Relaxed structures from a DFT study of Y on Pt's site at the intrinsic stacking fault on (111) in Pt (Fm-3m)

They can include metastable forms and reference structures, such as a clean host or a free molecule. Learned potentials proposed many of the starting structures, and made any amorphous part.

A guest at one site (Pt131Y), relaxed in r2SCAN:
132
Lattice="8.3613 -4.8274 0 0 9.6548 0 0 0 25.1164" pbc="T T T"
Pt 5.575 -3.219 2.228
Pt 1.394 -0.803 2.235
Pt 4.179 -0.804 2.231
Pt 6.969 -0.805 2.228
Pt 0.001 1.608 2.235
Pt 2.786 1.608 2.235
Pt 5.573 1.609 2.228
Pt 1.394 4.021 2.231
Pt 4.18 4.022 2.228
Pt 6.97 4.024 2.231
Pt 0 6.437 2.228
Pt 2.787 6.437 2.228
Pt 6.97 -4.018 4.506
Pt 5.559 -1.601 4.491
Pt 8.358 -1.613 4.506
Pt 1.394 0.805 4.518
Pt 4.179 0.809 4.506
Pt 6.968 0.805 4.501
Pt 2.79 3.214 4.506
Pt 5.589 3.227 4.491
Pt 1.394 5.615 4.491
Pt 4.181 5.632 4.501
Pt 0.005 8.045 4.506
Pt 2.782 8.045 4.506
Pt 6.947 -2.402 6.752
Pt 0.003 0.002 6.792
Pt 2.784 0.002 6.792
Pt 5.568 0.006 6.774
Pt 8.36 -0.009 6.774
Pt 1.394 2.41 6.792
Pt 4.201 2.426 6.752
Pt 6.976 2.417 6.774
Pt 2.789 4.819 6.774
Pt 5.581 4.833 6.774
Pt 1.394 7.217 6.752
Pt 4.172 7.244 6.774
Pt 5.575 -3.217 9.036
Pt 6.967 -0.806 9.036
Pt 5.573 1.611 9.036
Pt 4.181 4.021 9.036
Pt 0.002 6.437 9.036
Pt 2.785 6.437 9.036
Pt 8.354 -3.214 9.058
Pt 4.174 -0.801 9.056
Pt 2.794 1.613 9.058
Pt 1.394 4.016 9.056
Pt 6.974 4.026 9.056
Pt 1.394 8.842 9.058
Pt 5.564 -1.603 11.343
Pt 6.968 0.805 11.334
Pt 5.584 3.224 11.343
Pt 1.394 5.62 11.343
Pt 4.181 5.632 11.334
Pt 8.331 -1.581 11.358
Y 1.394 0.805 11.433
Pt 4.22 0.817 11.358
Pt 2.817 3.247 11.358
Pt 8.352 3.178 11.358
Pt 6.928 5.644 11.358
Pt 2.796 8.005 11.358
Pt 5.546 -3.201 13.685
Pt 8.3 -3.183 13.732
Pt 4.151 -0.788 13.682
Pt 6.939 -0.789 13.685
Pt 2.849 1.645 13.732
Pt 5.602 1.626 13.685
Pt 1.394 3.989 13.682
Pt 4.21 4.039 13.685
Pt 6.997 4.04 13.682
Pt 0.001 6.404 13.685
Pt 2.786 6.404 13.685
Pt 1.394 8.779 13.732
Pt 2.802 -1.609 16.008
Pt 5.584 -1.615 15.987
Pt 1.394 0.805 15.989
Pt 4.188 0.792 16.008
Pt 6.968 0.805 15.994
Pt 0.008 3.231 16.008
Pt 2.78 3.231 16.008
Pt 5.564 3.213 15.987
Pt 8.347 3.219 16.008
Pt 1.394 5.643 15.987
Pt 4.181 5.632 15.994
Pt 6.961 5.619 16.008
Pt 4.19 -2.415 18.263
Pt 6.973 -2.417 18.262
Pt 0.001 0 18.267
Pt 2.787 0 18.267
Pt 5.58 -0.007 18.263
Pt 1.394 2.413 18.267
Pt 4.175 2.41 18.262
Pt 6.959 2.412 18.263
Pt 0.003 4.836 18.263
Pt 2.784 4.836 18.263
Pt 5.569 4.82 18.263
Pt 1.394 7.248 18.262
Pt 5.576 -3.22 20.529
Pt 1.394 -0.804 20.535
Pt 4.183 -0.806 20.532
Pt 6.971 -0.806 20.529
Pt 0.001 1.609 20.535
Pt 2.786 1.609 20.535
Pt 5.572 1.607 20.529
Pt 1.394 4.026 20.532
Pt 4.178 4.022 20.529
Pt 6.965 4.021 20.532
Pt -0.001 6.439 20.529
Pt 2.788 6.439 20.529
Pt 6.968 -4.024 22.805
Pt 2.788 -1.608 22.805
Pt 5.576 -1.61 22.802
Pt 1.394 0.805 22.81
Pt 4.18 0.804 22.805
Pt 6.968 0.805 22.8
Pt 0.001 3.218 22.805
Pt 2.786 3.218 22.805
Pt 5.573 3.218 22.802
Pt 1.394 5.633 22.802
Pt 4.181 5.632 22.8
Pt -0.001 8.046 22.805
Pt 4.181 -2.414 25.073
Pt 6.968 -2.414 25.075
Pt -0.001 0 25.08
Pt 2.788 0 25.08
Pt 5.575 0 25.073
Pt 1.394 2.414 25.08
Pt 4.18 2.414 25.075
Pt 6.967 2.413 25.073
Pt 0 4.828 25.073
Pt 2.787 4.828 25.073
Pt 5.574 4.827 25.073
Pt 1.394 7.241 25.075

A guest at one site (Pt131Y), relaxed in r2SCAN:
132
Lattice="8.3613 -4.8274 0 0 9.6548 0 0 0 25.1164" pbc="T T T"
Pt 5.574 -3.218 2.223
Pt 1.398 -0.805 2.227
Pt 4.176 -0.805 2.227
Pt 6.954 -0.797 2.213
Pt 0.002 1.613 2.227
Pt 2.787 1.609 2.241
Pt 5.573 1.613 2.227
Pt 1.391 4.019 2.227
Pt 4.184 4.019 2.227
Pt 6.981 4.031 2.213
Pt 0 6.437 2.223
Pt 2.787 6.421 2.213
Pt 6.974 -4.017 4.5
Pt 5.566 -1.607 4.5
Pt 8.339 -1.596 4.478
Pt 1.395 0.805 4.516
Pt 4.179 0.805 4.516
Pt 6.962 0.81 4.5
Pt 2.787 3.216 4.516
Pt 5.597 3.231 4.478
Pt 1.391 5.624 4.5
Pt 4.183 5.624 4.5
Pt 0.008 8.048 4.5
Pt 2.787 8.02 4.478
Pt 4.18 -2.409 6.77
Pt 6.972 -2.416 6.77
Pt 0 0 6.783
Pt 2.787 -0.007 6.782
Pt 5.574 0 6.783
Pt 1.388 2.417 6.782
Pt 4.186 2.417 6.782
Pt 6.963 2.412 6.77
Pt 0.004 4.824 6.77
Pt 2.787 4.827 6.783
Pt 5.57 4.824 6.77
Pt 1.394 7.246 6.77
Pt 5.574 -3.218 9.036
Pt 6.979 -0.811 9.043
Pt 6.956 4.016 9.043
Pt 0 6.437 9.036
Pt 2.787 6.45 9.043
Pt 8.334 -3.226 9.057
Pt 4.2 -0.824 9.057
Y 2.787 1.609 9.148
Pt 5.601 1.602 9.057
Pt 1.386 4.05 9.057
Pt 4.188 4.05 9.057
Pt 1.374 8.831 9.057
Pt 2.787 -1.577 11.357
Pt 5.606 -1.627 11.352
Pt 1.326 0.766 11.417
Pt 4.248 0.766 11.417
Pt 6.999 0.786 11.352
Pt 0.028 3.202 11.357
Pt 5.546 3.202 11.357
Pt 8.33 3.201 11.352
Pt 2.787 3.296 11.417
Pt 6.937 5.613 11.352
Pt 1.394 5.668 11.352
Pt 4.18 5.668 11.352
Pt 5.574 -3.218 13.693
Pt 8.351 -3.197 13.714
Pt 4.168 -0.824 13.714
Pt 6.943 -0.79 13.687
Pt 2.787 1.609 13.691
Pt 5.584 1.63 13.714
Pt 1.37 4.021 13.714
Pt 4.204 4.021 13.714
Pt 6.992 4.037 13.687
Pt 0 6.437 13.693
Pt 2.787 6.408 13.687
Pt 1.407 8.831 13.714
Pt 6.97 -4.02 15.994
Pt 5.571 -1.609 15.994
Pt 8.352 -1.604 16.004
Pt 1.396 0.806 15.995
Pt 4.178 0.806 15.995
Pt 6.966 0.807 15.994
Pt 2.787 3.215 15.995
Pt 5.584 3.224 16.004
Pt 1.392 5.629 15.994
Pt 4.182 5.629 15.994
Pt 0.003 8.046 15.994
Pt 2.787 8.035 16.004
Pt 4.18 -2.414 18.258
Pt 6.967 -2.413 18.258
Pt 0.001 0.001 18.259
Pt 2.787 0.001 18.26
Pt 5.573 0.001 18.259
Pt 1.395 2.413 18.26
Pt 4.18 2.413 18.26
Pt 6.968 2.414 18.258
Pt -0.001 4.828 18.258
Pt 2.787 4.826 18.259
Pt 5.575 4.828 18.258
Pt 1.394 7.24 18.258
Pt 5.574 -3.218 20.521
Pt 1.393 -0.803 20.528
Pt 4.181 -0.803 20.528
Pt 6.969 -0.805 20.524
Pt 0.001 1.608 20.528
Pt 2.787 1.609 20.531
Pt 5.573 1.608 20.528
Pt 1.395 4.023 20.528
Pt 4.179 4.023 20.528
Pt 6.966 4.022 20.524
Pt 0 6.437 20.521
Pt 2.787 6.438 20.524
Pt 2.787 -1.608 22.797
Pt 5.576 -1.609 22.795
Pt 1.393 0.804 22.805
Pt 4.181 0.804 22.805
Pt 6.969 0.803 22.795
Pt 0.001 3.218 22.797
Pt 2.787 3.219 22.805
Pt 5.573 3.218 22.797
Pt 8.36 3.218 22.795
Pt 1.394 5.633 22.795
Pt 4.18 5.633 22.795
Pt 6.967 5.631 22.795
Pt 4.181 -2.413 25.066
Pt 6.968 -2.415 25.066
Pt 0.001 0 25.071
Pt 2.787 0.001 25.075
Pt 5.574 0 25.071
Pt 1.394 2.413 25.075
Pt 4.18 2.413 25.075
Pt 6.967 2.413 25.066
Pt 0.001 4.828 25.066
Pt 2.787 4.827 25.071
Pt 5.573 4.828 25.066
Pt 1.393 7.242 25.066

A guest at one site (Pt131Y), relaxed in r2SCAN:
132
Lattice="8.3613 -4.8274 0 0 9.6548 0 0 0 25.1164" pbc="T T T"
Pt 5.542 -3.2 2.196
Pt 1.393 -0.804 2.224
Pt 4.173 -0.795 2.227
Pt 6.963 -0.816 2.227
Pt 0 1.608 2.224
Pt 2.819 1.627 2.196
Pt 5.587 1.611 2.227
Pt 1.398 4.011 2.227
Pt 4.189 4.032 2.227
Pt 6.968 4.023 2.224
Pt 0 6.4 2.196
Pt 2.775 6.439 2.227
Pt 6.95 -4.013 4.48
Pt 2.782 -1.606 4.513
Pt 5.57 -1.608 4.506
Pt 1.411 0.815 4.48
Pt 4.184 0.807 4.506
Pt 6.968 0.8 4.506
Pt 0 3.213 4.513
Pt 2.791 3.22 4.506
Pt 5.579 3.221 4.513
Pt 1.393 5.628 4.506
Pt 4.177 5.635 4.506
Pt 0 8.026 4.48
Pt 4.18 -2.414 6.789
Pt 6.955 -2.393 6.789
Y 0 0 6.791
Pt 2.812 0 6.789
Pt 5.574 0 6.789
Pt 1.406 2.435 6.789
Pt 4.181 2.414 6.789
Pt 6.956 2.392 6.789
Pt 0 4.827 6.789
Pt 2.787 4.827 6.789
Pt 5.55 4.827 6.789
Pt 1.406 7.22 6.789
Pt 5.579 -3.221 9.059
Pt 1.411 -0.815 9.093
Pt 4.184 -0.808 9.067
Pt 6.969 -0.8 9.067
Pt 0 1.629 9.093
Pt 2.783 1.607 9.059
Pt 5.57 1.608 9.067
Pt 1.393 4.028 9.067
Pt 4.177 4.02 9.067
Pt 6.95 4.013 9.093
Pt 0 6.442 9.059
Pt 2.792 6.435 9.067
Pt 6.972 -4.025 11.366
Pt 2.84 -1.64 11.399
Pt 5.602 -1.613 11.367
Pt 1.39 0.802 11.366
Pt 4.164 0.782 11.367
Pt 6.957 0.83 11.367
Pt 2.759 3.215 11.367
Pt 5.521 3.188 11.399
Pt 0 3.279 11.399
Pt 4.198 5.61 11.367
Pt 1.404 5.658 11.367
Pt 0 8.05 11.366
Pt 5.57 -3.216 13.694
Pt 1.392 -0.804 13.69
Pt 4.18 -0.8 13.708
Pt 6.964 -0.807 13.708
Pt 0 1.607 13.69
Pt 2.792 1.612 13.694
Pt 5.578 1.608 13.708
Pt 1.397 4.02 13.708
Pt 4.181 4.027 13.708
Pt 6.969 4.024 13.69
Pt 0 6.431 13.694
Pt 2.783 6.435 13.708
Pt 6.967 -4.022 15.988
Pt 2.781 -1.606 15.994
Pt 5.57 -1.609 15.996
Pt 1.395 0.805 15.988
Pt 4.183 0.808 15.996
Pt 6.97 0.801 15.996
Pt 0 3.212 15.994
Pt 2.791 3.218 15.996
Pt 5.58 3.222 15.994
Pt 1.391 5.628 15.996
Pt 4.179 5.636 15.996
Pt 0 8.044 15.988
Pt 4.18 -2.413 18.254
Pt 6.968 -2.415 18.254
Pt 0 0 18.251
Pt 2.786 0.001 18.254
Pt 5.574 0 18.255
Pt 1.393 2.412 18.254
Pt 4.181 2.414 18.254
Pt 6.969 2.415 18.254
Pt 0 4.826 18.254
Pt 2.787 4.827 18.255
Pt 5.576 4.828 18.254
Pt 1.392 7.242 18.254
Pt 5.573 -3.218 20.52
Pt 1.393 -0.804 20.523
Pt 4.18 -0.805 20.52
Pt 6.968 -0.805 20.52
Pt 0 1.609 20.523
Pt 2.788 1.61 20.52
Pt 5.574 1.609 20.52
Pt 1.393 4.023 20.52
Pt 4.181 4.023 20.52
Pt 6.968 4.023 20.523
Pt 0 6.436 20.52
Pt 2.787 6.437 20.52
Pt 6.968 -4.023 22.793
Pt 2.786 -1.608 22.793
Pt 5.574 -1.609 22.791
Pt 1.394 0.805 22.793
Pt 4.181 0.804 22.791
Pt 6.967 0.804 22.791
Pt 0 3.217 22.793
Pt 2.787 3.219 22.791
Pt 5.576 3.219 22.793
Pt 1.394 5.632 22.791
Pt 4.18 5.632 22.791
Pt 0 8.046 22.793
Pt 4.164 -2.404 25.054
Pt 6.963 -2.417 25.064
Pt 0 0 25.069
Pt 2.786 0.006 25.064
Pt 5.574 0 25.066
Pt 1.399 2.41 25.064
Pt 4.197 2.423 25.054
Pt 6.974 2.411 25.064
Pt 0 4.808 25.054
Pt 2.787 4.827 25.066
Pt 5.575 4.834 25.064
Pt 1.388 7.239 25.064

A guest at one site (Pt131Y), relaxed in r2SCAN:
132
Lattice="8.3613 -4.8274 0 0 9.6548 0 0 0 25.1164" pbc="T T T"
Pt 5.574 -3.218 2.238
Pt 8.335 -3.218 2.238
Pt 4.194 -0.827 2.238
Pt 6.968 -0.805 2.238
Y 2.787 1.609 2.239
Pt 5.6 1.609 2.238
Pt 1.381 4.046 2.238
Pt 4.194 4.046 2.238
Pt 6.968 4.023 2.238
Pt 0 6.437 2.238
Pt 2.787 6.437 2.238
Pt 1.38 8.828 2.238
Pt 2.787 -1.604 4.52
Pt 5.578 -1.611 4.526
Pt 6.971 0.802 4.526
Pt 0.004 3.216 4.52
Pt 5.57 3.216 4.52
Pt 8.358 3.217 4.526
Pt 1.394 5.636 4.526
Pt 4.18 5.636 4.526
Pt 6.965 5.63 4.526
Pt 1.376 0.795 4.551
Pt 4.198 0.795 4.551
Pt 2.787 3.238 4.551
Pt 4.185 -2.402 6.8
Pt 6.976 -2.423 6.8
Pt 2.787 0.001 6.804
Pt 5.605 -0.018 6.83
Pt 1.395 2.413 6.804
Pt 4.18 2.413 6.804
Pt 6.96 2.404 6.8
Pt 0.012 4.825 6.8
Pt 5.562 4.825 6.8
Pt 8.331 4.81 6.83
Pt 2.787 4.862 6.83
Pt 1.389 7.252 6.8
Pt 5.574 -3.218 9.066
Pt 1.388 -0.8 9.07
Pt 4.186 -0.8 9.07
Pt 6.986 -0.815 9.08
Pt 0.001 1.602 9.07
Pt 2.787 1.609 9.067
Pt 5.573 1.602 9.07
Pt 1.4 4.026 9.07
Pt 4.174 4.026 9.07
Pt 6.949 4.012 9.08
Pt 0 6.437 9.066
Pt 2.787 6.458 9.08
Pt 6.967 -4.023 11.365
Pt 2.787 -1.609 11.364
Pt 5.575 -1.61 11.365
Pt 1.393 0.804 11.365
Pt 4.181 0.804 11.365
Pt 6.968 0.805 11.365
Pt 0 3.218 11.364
Pt 2.787 3.218 11.365
Pt 5.574 3.218 11.364
Pt 1.393 5.632 11.365
Pt 4.181 5.632 11.365
Pt 0 8.045 11.365
Pt 5.574 -3.218 13.688
Pt 1.395 -0.805 13.688
Pt 4.179 -0.805 13.688
Pt 6.966 -0.803 13.688
Pt 0.001 1.61 13.688
Pt 2.787 1.609 13.69
Pt 5.573 1.61 13.688
Pt 1.393 4.022 13.688
Pt 4.181 4.022 13.688
Pt 6.97 4.024 13.688
Pt 0 6.437 13.688
Pt 2.787 6.434 13.688
Pt 6.969 -4.022 15.98
Pt 5.573 -1.609 15.98
Pt 8.36 -1.608 15.981
Pt 1.394 0.805 15.984
Pt 4.18 0.805 15.984
Pt 6.967 0.805 15.98
Pt 2.787 3.218 15.984
Pt 5.575 3.219 15.981
Pt 1.393 5.631 15.98
Pt 4.181 5.631 15.98
Pt 0.001 8.046 15.98
Pt 2.787 8.044 15.981
Pt 4.181 -2.414 18.24
Pt 6.967 -2.414 18.24
Pt 0.001 0 18.243
Pt 2.787 0 18.243
Pt 5.573 0 18.243
Pt 1.394 2.414 18.243
Pt 4.181 2.414 18.243
Pt 6.968 2.413 18.24
Pt 0 4.828 18.24
Pt 2.787 4.826 18.243
Pt 5.574 4.828 18.24
Pt 1.393 7.241 18.24
Pt 5.574 -3.218 20.512
Pt 1.399 -0.806 20.51
Pt 4.175 -0.806 20.51
Pt 6.952 -0.795 20.499
Pt 0.001 1.615 20.51
Pt 2.787 1.609 20.515
Pt 5.573 1.615 20.51
Pt 1.389 4.019 20.51
Pt 4.185 4.019 20.51
Pt 6.984 4.032 20.499
Pt 0 6.437 20.512
Pt 2.787 6.418 20.499
Pt 6.975 -4.014 22.789
Pt 5.563 -1.607 22.789
Pt 8.332 -1.592 22.759
Pt 1.394 0.805 22.788
Pt 4.18 0.805 22.788
Pt 6.961 0.813 22.789
Pt 2.787 3.218 22.788
Pt 5.604 3.235 22.759
Pt 1.39 5.621 22.789
Pt 4.185 5.621 22.789
Pt 0.011 8.048 22.789
Pt 2.787 8.012 22.759
Pt 2.787 -0.021 25.044
Pt 1.376 2.424 25.044
Pt 4.198 2.424 25.044
Pt 6.965 -2.412 25.067
Pt 0.004 0.003 25.074
Pt 5.57 0.003 25.074
Pt 8.358 0.002 25.067
Pt 6.971 2.416 25.067
Pt 2.787 4.822 25.074
Pt 5.578 4.829 25.067
Pt 1.394 7.237 25.067
Pt 4.18 7.237 25.067

A guest at one site (Pt131Y), relaxed in r2SCAN:
132
Lattice="8.3613 -4.8274 0 0 9.6548 0 0 0 25.1164" pbc="T T T"
Pt 5.579 -3.221 2.243
Pt 4.184 -0.807 2.249
Pt 6.968 -0.801 2.249
Pt 2.783 1.607 2.243
Pt 5.571 1.608 2.249
Pt 1.393 4.026 2.249
Pt 4.178 4.021 2.249
Pt 0 6.442 2.243
Pt 2.79 6.435 2.249
Pt 1.411 -0.815 2.273
Pt 0 1.63 2.273
Pt 6.95 4.013 2.273
Pt 6.968 -4.023 4.531
Pt 5.585 -1.611 4.528
Pt 1.393 0.804 4.531
Pt 4.174 0.796 4.528
Pt 6.964 0.815 4.528
Pt 2.776 3.216 4.528
Pt 1.397 5.642 4.528
Pt 4.188 5.623 4.528
Pt 0 8.046 4.531
Pt 2.816 -1.626 4.559
Pt 5.545 3.201 4.559
Pt 0 3.252 4.559
Pt 4.198 -2.424 6.813
Pt 6.974 -2.411 6.803
Pt 0 0 6.798
Pt 2.786 -0.006 6.803
Pt 5.574 0 6.801
Pt 1.388 2.416 6.803
Pt 4.163 2.404 6.813
Pt 6.963 2.418 6.803
Pt 0 4.847 6.813
Pt 2.787 4.827 6.801
Pt 5.575 4.821 6.803
Pt 1.399 7.245 6.803
Pt 5.577 -3.22 9.064
Pt 1.394 -0.805 9.065
Pt 4.181 -0.805 9.066
Pt 6.968 -0.804 9.066
Pt 0 1.609 9.065
Pt 2.784 1.608 9.064
Pt 5.574 1.609 9.066
Pt 1.394 4.024 9.066
Pt 4.18 4.023 9.066
Pt 6.968 4.023 9.065
Pt 0 6.44 9.064
Pt 2.788 6.436 9.066
Pt 6.968 -4.023 11.356
Pt 2.788 -1.61 11.36
Pt 5.575 -1.609 11.358
Pt 1.393 0.804 11.356
Pt 4.18 0.804 11.358
Pt 6.967 0.805 11.358
Pt 0 3.22 11.36
Pt 2.786 3.218 11.358
Pt 5.573 3.217 11.36
Pt 1.394 5.633 11.358
Pt 4.181 5.631 11.358
Pt 0 8.046 11.356
Pt 5.573 -3.217 13.68
Pt 1.393 -0.804 13.684
Pt 4.18 -0.804 13.682
Pt 6.967 -0.805 13.682
Pt 0 1.609 13.684
Pt 2.788 1.61 13.68
Pt 5.575 1.609 13.682
Pt 1.394 4.022 13.682
Pt 4.181 4.024 13.682
Pt 6.968 4.023 13.684
Pt 0 6.435 13.68
Pt 2.786 6.437 13.682
Pt 6.968 -4.023 15.975
Pt 2.784 -1.608 15.976
Pt 5.574 -1.609 15.974
Pt 1.394 0.805 15.975
Pt 4.181 0.805 15.974
Pt 6.968 0.804 15.974
Pt 0 3.215 15.976
Pt 2.788 3.219 15.974
Pt 5.577 3.22 15.976
Pt 1.394 5.631 15.974
Pt 4.18 5.632 15.974
Pt 0 8.045 15.975
Pt 4.163 -2.404 18.227
Pt 6.963 -2.418 18.236
Pt 0 0 18.242
Pt 2.786 0.006 18.236
Pt 5.574 0 18.239
Pt 1.399 2.41 18.236
Pt 4.198 2.424 18.227
Pt 6.974 2.411 18.236
Pt 0 4.807 18.227
Pt 2.787 4.827 18.239
Pt 5.575 4.834 18.236
Pt 1.388 7.239 18.236
Pt 5.545 -3.201 20.481
Pt 1.393 -0.804 20.509
Pt 4.174 -0.796 20.512
Pt 6.964 -0.815 20.512
Pt 0 1.608 20.509
Pt 2.816 1.626 20.481
Pt 5.585 1.611 20.512
Pt 1.397 4.012 20.512
Pt 4.188 4.031 20.512
Pt 6.968 4.023 20.509
Pt 0 6.403 20.481
Pt 2.776 6.438 20.512
Pt 6.95 -4.013 22.766
Pt 2.783 -1.607 22.797
Pt 5.571 -1.608 22.791
Pt 1.411 0.815 22.766
Pt 4.184 0.807 22.791
Pt 6.968 0.801 22.791
Pt 0 3.213 22.797
Pt 2.79 3.22 22.791
Pt 5.579 3.221 22.797
Pt 1.393 5.628 22.791
Pt 4.178 5.634 22.791
Pt 0 8.025 22.766
Pt 4.181 -2.414 25.078
Pt 6.955 -2.391 25.078
Y 0 0 25.078
Pt 2.813 0 25.078
Pt 5.574 0 25.078
Pt 1.407 2.436 25.078
Pt 4.181 2.414 25.078
Pt 6.955 2.391 25.078
Pt 0 4.827 25.078
Pt 2.787 4.827 25.078
Pt 5.548 4.827 25.078
Pt 1.407 7.218 25.078
